Relaxed structures from a DFT study of SiN(C(CH3)(NCH3))(CH3) adsorbed on Ni/Si-terminated NiSi(111)

They can include metastable forms and reference structures, such as a clean host or a free molecule. Learned potentials proposed many of the starting structures, and made any amorphous part.

A slab (C4H9N2Ni42Si49), relaxed in rev-vdW-DF2 with the first 51 atoms held:
106
Lattice="12.2077 0 0 -3.6401 9.4845 0 0 0 27.5" pbc="T T F"
Si 10.925 0.632 6
Si 5.643 3.794 6
Si 0.36 6.955 6
Ni 10.224 2.833 6.214
Ni 4.942 5.995 6.214
Ni -0.341 9.156 6.214
Si 5.426 0.475 6.349
Si 0.144 3.637 6.349
Si 7.069 6.798 6.349
Si 1.746 1.488 6.425
Si 8.671 4.65 6.425
Si 3.389 7.811 6.425
Ni 3.874 2.291 6.56
Ni -1.409 5.453 6.56
Ni 5.516 8.614 6.56
Si 8.455 1.331 6.774
Si 3.172 4.492 6.774
Si -2.11 7.654 6.774
Ni 6.365 2.25 7.511
Ni 1.083 5.412 7.511
Ni 8.008 8.573 7.511
Ni -0.119 1.743 7.78
Ni 6.806 4.905 7.78
Ni 1.523 8.066 7.78
Si 9.998 2.662 8.517
Si 4.716 5.824 8.517
Si -0.567 8.985 8.517
Ni 2.372 1.702 8.731
Ni 9.297 4.863 8.731
Ni 4.015 8.025 8.731
Si 6.102 0.357 8.942
Si 4.499 2.505 8.866
Si 0.82 3.518 8.942
Si -0.783 5.667 8.866
Si 7.745 6.68 8.942
Si 6.142 8.828 8.866
Ni 8.229 1.16 9.077
Ni 2.947 4.321 9.077
Ni -2.336 7.483 9.077
Si 0.603 0.2 9.291
Si 7.528 3.361 9.291
Si 2.246 6.522 9.291
Ni 10.721 1.119 10.028
Ni 5.438 4.28 10.028
Ni 0.156 7.441 10.028
Ni 4.236 0.612 10.296
Ni -1.046 3.773 10.296
Ni 5.879 6.934 10.296
Si 2.147 1.531 11.033
Si 9.072 4.692 11.033
Si 3.789 7.854 11.033
Ni 1.458 3.719 11.174
Ni 8.38 6.887 11.229
Ni 6.715 0.568 11.252
Si 8.86 1.337 11.412
Si 3.577 4.498 11.427
Si -1.696 7.69 11.424
Si 5.158 2.38 11.467
Si -0.116 5.541 11.474
Si 6.837 8.693 11.478
Ni 7.306 3.173 11.569
Ni 2.015 6.331 11.586
Ni 0.408 0.031 11.654
Si -0.311 2.238 11.784
Si 6.611 5.388 11.785
Si 1.334 8.543 11.757
Ni 9.787 3.134 12.508
Ni 4.495 6.287 12.524
Ni -0.777 9.463 12.603
Ni -1.991 5.764 12.833
Ni 4.956 8.911 12.841
Ni 3.306 2.597 12.955
Si 1.219 3.665 13.448
Si 6.579 0.213 13.609
Ni 5.793 2.486 13.648
Si 8.17 6.548 13.606
Ni 7.3 8.793 13.745
Ni 0.409 5.721 13.761
Si 7.92 3.183 13.925
Ni 1.148 8.156 13.936
Si 9.528 1.234 14.021
Ni -0.463 1.843 13.98
Ni 6.465 4.979 13.978
Si 2.596 6.343 13.958
Si -1.046 7.518 14.047
Si 4.274 4.429 14.063
Si -2.783 9.163 14.098
Si 4.324 0.9 14.332
Si -1.171 4.068 14.277
Si 5.792 7.169 14.276
Si 1.858 1.72 14.589
N 4.32 1.134 16.186
N 2.258 2.192 16.31
H 2.313 9.315 16.297
H 0.302 2.888 16.548
C 5.519 0.648 16.887
C 3.435 1.873 16.864
H 6.278 1.44 16.989
C 1.266 2.961 17.069
H 1.538 4.029 17.118
H 5.257 0.245 17.875
H 1.14 2.558 18.084
C 3.754 2.356 18.25
H 4.834 2.456 18.392
H 3.291 3.332 18.432
H 3.371 1.654 19.009

A slab (C4H9N2Ni42Si49), relaxed in rev-vdW-DF2 with the first 51 atoms held:
106
Lattice="12.2077 0 0 -3.6401 9.4845 0 0 0 27.5" pbc="T T F"
Si 10.925 0.632 6
Si 5.643 3.794 6
Si 0.36 6.955 6
Ni 10.224 2.833 6.214
Ni 4.942 5.995 6.214
Ni -0.341 9.156 6.214
Si 5.426 0.475 6.349
Si 0.144 3.637 6.349
Si 7.069 6.798 6.349
Si 1.746 1.488 6.425
Si 8.671 4.65 6.425
Si 3.389 7.811 6.425
Ni 3.874 2.291 6.56
Ni -1.409 5.453 6.56
Ni 5.516 8.614 6.56
Si 8.455 1.331 6.774
Si 3.172 4.492 6.774
Si -2.11 7.654 6.774
Ni 6.365 2.25 7.511
Ni 1.083 5.412 7.511
Ni 8.008 8.573 7.511
Ni -0.119 1.743 7.78
Ni 6.806 4.905 7.78
Ni 1.523 8.066 7.78
Si 9.998 2.662 8.517
Si 4.716 5.824 8.517
Si -0.567 8.985 8.517
Ni 2.372 1.702 8.731
Ni 9.297 4.863 8.731
Ni 4.015 8.025 8.731
Si 6.102 0.357 8.942
Si 4.499 2.505 8.866
Si 0.82 3.518 8.942
Si -0.783 5.667 8.866
Si 7.745 6.68 8.942
Si 6.142 8.828 8.866
Ni 8.229 1.16 9.077
Ni 2.947 4.321 9.077
Ni -2.336 7.483 9.077
Si 0.603 0.2 9.291
Si 7.528 3.361 9.291
Si 2.246 6.522 9.291
Ni 10.721 1.119 10.028
Ni 5.438 4.28 10.028
Ni 0.156 7.441 10.028
Ni 4.236 0.612 10.296
Ni -1.046 3.773 10.296
Ni 5.879 6.934 10.296
Si 2.147 1.531 11.033
Si 9.072 4.692 11.033
Si 3.789 7.854 11.033
Ni 1.458 3.72 11.173
Ni 8.379 6.888 11.23
Ni 6.715 0.568 11.252
Si 8.86 1.338 11.412
Si 3.577 4.498 11.427
Si -1.698 7.689 11.422
Si 5.158 2.38 11.469
Si -0.117 5.541 11.474
Si 6.836 8.693 11.48
Ni 7.306 3.172 11.569
Ni 2.015 6.331 11.585
Ni 0.407 0.033 11.656
Si -0.312 2.239 11.785
Si 6.61 5.388 11.786
Si 1.335 8.543 11.756
Ni 9.785 3.134 12.51
Ni 4.495 6.288 12.525
Ni -0.776 9.46 12.596
Ni -1.993 5.767 12.833
Ni 4.955 8.912 12.842
Ni 3.305 2.595 12.953
Si 1.218 3.667 13.445
Si 6.578 0.217 13.612
Si 8.17 6.551 13.607
Ni 5.789 2.487 13.653
Ni 7.302 8.796 13.746
Ni 0.407 5.723 13.76
Si 7.917 3.183 13.926
Ni 1.147 8.157 13.934
Si 9.527 1.234 14.023
Ni -0.465 1.846 13.982
Ni 6.464 4.981 13.979
Si 2.594 6.343 13.958
Si -1.047 7.522 14.045
Si 4.273 4.429 14.06
Si -2.781 9.17 14.104
Si 4.315 0.899 14.33
Si -1.171 4.07 14.276
Si 5.792 7.172 14.276
Si 1.856 1.73 14.598
N 4.304 1.123 16.187
N 2.273 2.237 16.306
H 2.226 9.223 16.317
H 0.345 3.004 16.554
C 5.478 0.587 16.895
C 3.446 1.9 16.857
H 6.279 1.339 16.981
C 1.326 3.08 17.043
H 1.632 4.139 17.017
H 5.198 0.215 17.889
H 1.22 2.746 18.084
C 3.788 2.421 18.224
H 3.459 3.463 18.318
H 4.865 2.385 18.408
H 3.281 1.838 19.011

A slab (C4H9N2Ni42Si49), relaxed in rev-vdW-DF2 with the first 51 atoms held:
106
Lattice="12.2077 0 0 -3.6401 9.4845 0 0 0 27.5" pbc="T T F"
Si 10.925 0.632 6
Si 5.643 3.794 6
Si 0.36 6.955 6
Ni 10.224 2.833 6.214
Ni 4.942 5.995 6.214
Ni -0.341 9.156 6.214
Si 5.426 0.475 6.349
Si 0.144 3.637 6.349
Si 7.069 6.798 6.349
Si 1.746 1.488 6.425
Si 8.671 4.65 6.425
Si 3.389 7.811 6.425
Ni 3.874 2.291 6.56
Ni -1.409 5.453 6.56
Ni 5.516 8.614 6.56
Si 8.455 1.331 6.774
Si 3.172 4.492 6.774
Si -2.11 7.654 6.774
Ni 6.365 2.25 7.511
Ni 1.083 5.412 7.511
Ni 8.008 8.573 7.511
Ni -0.119 1.743 7.78
Ni 6.806 4.905 7.78
Ni 1.523 8.066 7.78
Si 9.998 2.662 8.517
Si 4.716 5.824 8.517
Si -0.567 8.985 8.517
Ni 2.372 1.702 8.731
Ni 9.297 4.863 8.731
Ni 4.015 8.025 8.731
Si 6.102 0.357 8.942
Si 4.499 2.505 8.866
Si 0.82 3.518 8.942
Si -0.783 5.667 8.866
Si 7.745 6.68 8.942
Si 6.142 8.828 8.866
Ni 8.229 1.16 9.077
Ni 2.947 4.321 9.077
Ni -2.336 7.483 9.077
Si 0.603 0.2 9.291
Si 7.528 3.361 9.291
Si 2.246 6.522 9.291
Ni 10.721 1.119 10.028
Ni 5.438 4.28 10.028
Ni 0.156 7.441 10.028
Ni 4.236 0.612 10.296
Ni -1.046 3.773 10.296
Ni 5.879 6.934 10.296
Si 2.147 1.531 11.033
Si 9.072 4.692 11.033
Si 3.789 7.854 11.033
Ni 1.458 3.719 11.174
Ni 8.38 6.888 11.229
Ni 6.715 0.568 11.252
Si 8.86 1.337 11.412
Si 3.577 4.497 11.427
Si -1.697 7.689 11.423
Si 5.158 2.38 11.468
Si -0.116 5.541 11.474
Si 6.836 8.693 11.479
Ni 7.306 3.172 11.569
Ni 2.015 6.331 11.586
Ni 0.408 0.032 11.654
Si -0.311 2.238 11.784
Si 6.611 5.388 11.785
Si 1.334 8.543 11.756
Ni 9.786 3.134 12.508
Ni 4.495 6.287 12.524
Ni -0.776 9.462 12.6
Ni -1.991 5.765 12.833
Ni 4.956 8.911 12.841
Ni 3.306 2.596 12.955
Si 1.219 3.666 13.447
Si 6.579 0.214 13.61
Ni 5.791 2.486 13.65
Si 8.17 6.549 13.606
Ni 7.301 8.794 13.745
Ni 0.408 5.721 13.761
Si 7.919 3.183 13.925
Ni 1.148 8.156 13.935
Si 9.528 1.234 14.021
Ni -0.464 1.843 13.981
Ni 6.465 4.979 13.978
Si 2.596 6.343 13.958
Si -1.046 7.519 14.046
Si 4.273 4.429 14.062
Si -2.782 9.165 14.099
Si 4.322 0.899 14.332
Si -1.171 4.069 14.276
Si 5.792 7.17 14.276
Si 1.856 1.723 14.592
N 4.314 1.129 16.187
N 2.261 2.204 16.309
H 2.283 9.282 16.305
H 0.314 2.923 16.551
C 5.505 0.626 16.89
C 3.436 1.879 16.863
H 6.278 1.405 16.987
C 1.283 2.999 17.061
H 1.567 4.064 17.084
H 5.236 0.233 17.881
H 1.164 2.619 18.086
C 3.76 2.376 18.243
H 4.841 2.417 18.406
H 3.351 3.383 18.388
H 3.319 1.721 19.012

A slab (C4H9N2Ni42Si49), relaxed in rev-vdW-DF2 with the first 51 atoms held:
106
Lattice="12.2077 0 0 -3.6401 9.4845 0 0 0 27.5" pbc="T T F"
Si 10.925 0.632 6
Si 5.643 3.794 6
Si 0.36 6.955 6
Ni 10.224 2.833 6.214
Ni 4.942 5.995 6.214
Ni -0.341 9.156 6.214
Si 5.426 0.475 6.349
Si 0.144 3.637 6.349
Si 7.069 6.798 6.349
Si 1.746 1.488 6.425
Si 8.671 4.65 6.425
Si 3.389 7.811 6.425
Ni 3.874 2.291 6.56
Ni -1.409 5.453 6.56
Ni 5.516 8.614 6.56
Si 8.455 1.331 6.774
Si 3.172 4.492 6.774
Si -2.11 7.654 6.774
Ni 6.365 2.25 7.511
Ni 1.083 5.412 7.511
Ni 8.008 8.573 7.511
Ni -0.119 1.743 7.78
Ni 6.806 4.905 7.78
Ni 1.523 8.066 7.78
Si 9.998 2.662 8.517
Si 4.716 5.824 8.517
Si -0.567 8.985 8.517
Ni 2.372 1.702 8.731
Ni 9.297 4.863 8.731
Ni 4.015 8.025 8.731
Si 6.102 0.357 8.942
Si 4.499 2.505 8.866
Si 0.82 3.518 8.942
Si -0.783 5.667 8.866
Si 7.745 6.68 8.942
Si 6.142 8.828 8.866
Ni 8.229 1.16 9.077
Ni 2.947 4.321 9.077
Ni -2.336 7.483 9.077
Si 0.603 0.2 9.291
Si 7.528 3.361 9.291
Si 2.246 6.522 9.291
Ni 10.721 1.119 10.028
Ni 5.438 4.28 10.028
Ni 0.156 7.441 10.028
Ni 4.236 0.612 10.296
Ni -1.046 3.773 10.296
Ni 5.879 6.934 10.296
Si 2.147 1.531 11.033
Si 9.072 4.692 11.033
Si 3.789 7.854 11.033
Ni 6.742 0.582 11.182
Ni 1.442 3.719 11.23
Ni 8.355 6.882 11.247
Si 8.886 1.373 11.379
Si 5.152 2.4 11.442
Si 3.559 4.506 11.422
Si -1.702 7.674 11.434
Si -0.12 5.531 11.485
Si 6.803 8.691 11.508
Ni 0.377 0.006 11.598
Ni 7.3 3.164 11.583
Ni 2.019 6.358 11.628
Si 1.364 8.563 11.726
Si -0.314 2.229 11.793
Si 6.605 5.389 11.815
Ni 9.769 3.159 12.535
Ni 4.505 6.284 12.508
Ni -0.769 9.448 12.632
Ni -2.022 5.762 12.847
Ni 3.323 2.602 12.879
Ni 4.896 8.921 12.852
Si 6.971 0.95 13.444
Si 1.248 3.376 13.614
Si 8.152 6.666 13.638
Ni 5.711 2.714 13.715
Ni 0.376 5.587 13.727
Ni 1.121 7.972 13.83
Ni 7.297 8.844 13.755
Si 0.898 -0.001 13.95
Si 7.913 3.436 13.946
Si 9.519 1.315 14.017
Ni -0.489 1.839 13.987
Si 4.2 4.44 14.049
Ni 6.374 5.157 14.04
Si 2.508 6.122 14.038
Si -1.104 7.504 14.035
Si 4.52 0.781 14.113
Si -1.138 4.03 14.295
Si 5.628 7.312 14.4
Si 3.308 8.316 14.682
H 2.676 1.633 15.793
N 4.549 0.712 15.971
N 3.068 9.25 16.287
C 3.33 1.258 16.593
H 5.14 9.112 16.561
C 5.567 0.321 16.756
H 2.778 0.482 17.145
C 4.242 9.232 17.181
H 3.559 2.101 17.261
H 7.975 0.696 17.728
H 4.212 8.388 17.89
C 5.428 0.535 18.241
H 5.617 1.589 18.503
H 4.409 0.296 18.568
H 2.483 9.394 18.807

A slab (C4H9N2Ni42Si49), relaxed in rev-vdW-DF2 with the first 51 atoms held:
106
Lattice="12.2077 0 0 -3.6401 9.4845 0 0 0 27.5" pbc="T T F"
Si 10.925 0.632 6
Si 5.643 3.794 6
Si 0.36 6.955 6
Ni 10.224 2.833 6.214
Ni 4.942 5.995 6.214
Ni -0.341 9.156 6.214
Si 5.426 0.475 6.349
Si 0.144 3.637 6.349
Si 7.069 6.798 6.349
Si 1.746 1.488 6.425
Si 8.671 4.65 6.425
Si 3.389 7.811 6.425
Ni 3.874 2.291 6.56
Ni -1.409 5.453 6.56
Ni 5.516 8.614 6.56
Si 8.455 1.331 6.774
Si 3.172 4.492 6.774
Si -2.11 7.654 6.774
Ni 6.365 2.25 7.511
Ni 1.083 5.412 7.511
Ni 8.008 8.573 7.511
Ni -0.119 1.743 7.78
Ni 6.806 4.905 7.78
Ni 1.523 8.066 7.78
Si 9.998 2.662 8.517
Si 4.716 5.824 8.517
Si -0.567 8.985 8.517
Ni 2.372 1.702 8.731
Ni 9.297 4.863 8.731
Ni 4.015 8.025 8.731
Si 6.102 0.357 8.942
Si 4.499 2.505 8.866
Si 0.82 3.518 8.942
Si -0.783 5.667 8.866
Si 7.745 6.68 8.942
Si 6.142 8.828 8.866
Ni 8.229 1.16 9.077
Ni 2.947 4.321 9.077
Ni -2.336 7.483 9.077
Si 0.603 0.2 9.291
Si 7.528 3.361 9.291
Si 2.246 6.522 9.291
Ni 10.721 1.119 10.028
Ni 5.438 4.28 10.028
Ni 0.156 7.441 10.028
Ni 4.236 0.612 10.296
Ni -1.046 3.773 10.296
Ni 5.879 6.934 10.296
Si 2.147 1.531 11.033
Si 9.072 4.692 11.033
Si 3.789 7.854 11.033
Ni 6.723 0.548 11.243
Ni 1.411 3.74 11.232
Ni 8.367 6.879 11.211
Si 8.865 1.326 11.426
Si 3.557 4.497 11.422
Si -1.712 7.619 11.41
Si 5.185 2.358 11.473
Si -0.09 5.534 11.474
Ni 2.037 6.312 11.541
Si 6.809 8.685 11.482
Ni 0.383 0.001 11.598
Ni 7.309 3.155 11.576
Si -0.264 2.216 11.781
Si 6.634 5.384 11.778
Si 1.332 8.537 11.794
Ni 9.789 3.115 12.541
Ni 4.51 6.297 12.545
Ni -0.766 9.406 12.454
Ni 3.301 2.561 12.769
Ni -1.929 5.735 12.88
Ni 4.925 8.909 12.861
Si 6.532 0.304 13.636
Si 8.206 6.527 13.609
Ni 5.716 2.484 13.714
Ni 0.571 5.751 13.739
Ni 7.331 8.751 13.717
Si 2.661 6.774 13.774
Ni -0.511 1.689 13.947
Si 7.881 3.154 13.927
Si -0.707 3.932 13.915
Si 4.324 4.366 13.918
Si 9.49 1.187 14.04
Ni 6.48 4.98 13.975
Si -1.041 7.542 14.027
Ni 1.076 8.322 14.021
Si -2.73 9.279 13.951
Si 4.027 0.981 14.329
Si 5.832 7.168 14.306
Si 2.029 4.272 14.632
Si 1.709 1.909 14.796
H 2.361 6.389 16.431
N 2.135 4.31 16.502
N 1.645 2.049 16.647
H 0.964 0.08 16.75
C 1.942 3.209 17.242
C 2.471 5.575 17.16
C 1.363 0.845 17.43
H 3.514 5.578 17.517
H 2.277 0.438 17.892
H 1.792 5.79 17.998
H 0.604 1.034 18.203
C 2.07 3.296 18.736
H 2.954 3.886 19.009
H 2.157 2.308 19.194
H 1.191 3.801 19.168
